Relaxed surfaces of As2Te3 (P21/c)

Miller indices refer to the conventional cell with roughly a = 4.3 Å, b = 10.3 Å, c = 13.8 Å, beta = 108.3°. A slab's termination, or an adsorbate's site, needn't be the most stable one. Unless it was free, the lattice is the bulk crystal's, which may come from another functional.

A (010) slab (8 As and 12 Te atoms), relaxed in r2SCAN+rVV10:
20
Lattice="4.4344 0 0 -0.1282 13.0924 0 0 0 23.225" pbc="T T F"
Te 1.93 8.56 7.197
Te 1.956 1.218 7.511
As 0.314 6.692 8.136
As 0.301 3.072 8.45
Te 4.015 11.481 8.381
Te 1.871 4.955 9.496
As 2.426 9.644 9.499
As 2.611 0.087 9.744
Te 4.107 7.805 10.4
Te 4.205 1.976 10.747
Te 0.101 11.116 12.478
Te 0.199 5.287 12.825
As 1.695 13.005 13.481
As 1.88 3.448 13.726
Te 2.435 8.137 13.729
Te 0.291 1.612 14.844
As 4.005 10.02 14.775
As 3.992 6.4 15.089
Te 2.35 11.875 15.714
Te 2.376 4.533 16.028
